Relaxed crystal structures

Pb3CdF8 (Pm-3m), relaxed in r2SCAN:
{"group": "Pm-3m", "cell": {"a": 5.782}, "sites": [["Cd", "1a", 0, 0, 0], ["Pb", "3c", 0, 0.5, 0.5], ["F", "8g", 0.2386, 0.2386, 0.2386]]}

KPb3F7 (R3m), relaxed in r2SCAN:
{"group": "R3m", "cell": {"a": 8.448, "c": 10.062}, "sites": [["K", "3a", 0, 0, 0], ["Pb", "9b", 0.1747, 0.8253, 0.332], ["F", "3a", 0, 0, 0.7402], ["F", "9b", 0.1725, 0.8275, 0.0861], ["F", "9b", 0.8257, 0.1743, 0.9218]]}

Pb3HgF8 (Pm-3m), relaxed in r2SCAN:
{"group": "Pm-3m", "cell": {"a": 5.82}, "sites": [["Hg", "1a", 0, 0, 0], ["Pb", "3c", 0, 0.5, 0.5], ["F", "8g", 0.2425, 0.2425, 0.2425]]}

Pb3BiF9 (Pm-3m), relaxed in r2SCAN:
{"group": "Pm-3m", "cell": {"a": 5.877}, "sites": [["Bi", "1a", 0, 0, 0], ["Pb", "3c", 0, 0.5, 0.5], ["F", "8g", 0.2309, 0.2309, 0.2309], ["F", "1b", 0.5, 0.5, 0.5]]}

Pb2HgCdF8 (P4/mmm), relaxed in r2SCAN:
{"group": "P4/mmm", "cell": {"a": 5.648, "c": 5.76}, "sites": [["Cd", "1a", 0, 0, 0], ["Hg", "1c", 0.5, 0.5, 0], ["Pb", "2e", 0, 0.5, 0.5], ["F", "8r", 0.2459, 0.2459, 0.2325]]}
